Relaxed structures: Fm-3m LaS(100) on P42/mnm MoO2(100)

7 cells of LaS(100) on 9 of MoO2(100), with [013] along [01-3]; the film is strained by +2.3% and −2.9% in the plane and +0.3% along its normal. The learned potential PET-MAD placed the film on the substrate, for up to three pairs of terminations. DFT then relaxed up to 6 Å on each side of the interface, with the rest of the substrate held and the rest of the film rigid, and the same atoms of each slab alone.

The strained slab of Fm-3m LaS(100) alone (28 La and 28 S atoms), relaxed in r2SCAN+rVV10:
56
Lattice="8.1171 4.912 0 -8.1171 9.8239 0 0 0 22.4" pbc="T T F"
S 0.987 0.695 6.685
S 3.306 4.203 6.685
S -0.173 6.309 6.685
S 5.625 7.712 6.685
S -3.652 8.413 6.685
S 2.146 9.817 6.685
S -1.332 11.922 6.685
La 0.407 3.501 6.937
La 6.205 4.905 6.937
La -3.072 5.606 6.937
La 2.726 7.009 6.937
La -0.753 9.115 6.937
La -4.231 11.22 6.937
La 1.566 12.623 6.937
La 0.986 0.693 9.714
La 3.305 4.202 9.714
La -0.173 6.307 9.714
La 5.625 7.711 9.714
La -3.652 8.412 9.714
La 2.146 9.816 9.714
La -1.333 11.921 9.714
S 0.407 3.5 9.757
S 6.204 4.904 9.757
S -3.072 5.606 9.757
S 2.726 7.009 9.757
S -0.753 9.114 9.757
S -4.232 11.219 9.757
S 1.567 12.623 9.757
S 0.984 0.692 12.654
La 0.408 3.499 12.663
S 3.304 4.2 12.654
La 6.206 4.902 12.663
La -3.071 5.604 12.663
S -0.175 6.305 12.654
La 2.727 7.007 12.663
S 5.623 7.709 12.654
S -3.654 8.41 12.654
La -0.752 9.113 12.663
S 2.144 9.814 12.654
La -4.23 11.218 12.663
S -1.335 11.919 12.654
La 1.567 12.621 12.663
La 0.984 0.691 15.464
La 3.303 4.199 15.464
La -0.175 6.305 15.464
La 5.622 7.708 15.464
La -3.654 8.41 15.464
La 2.144 9.813 15.464
La -1.335 11.918 15.464
S 0.405 3.497 15.718
S 6.203 4.901 15.718
S -3.073 5.602 15.718
S 2.724 7.006 15.718
S -0.754 9.111 15.718
S -4.233 11.216 15.718
S 1.565 12.619 15.718
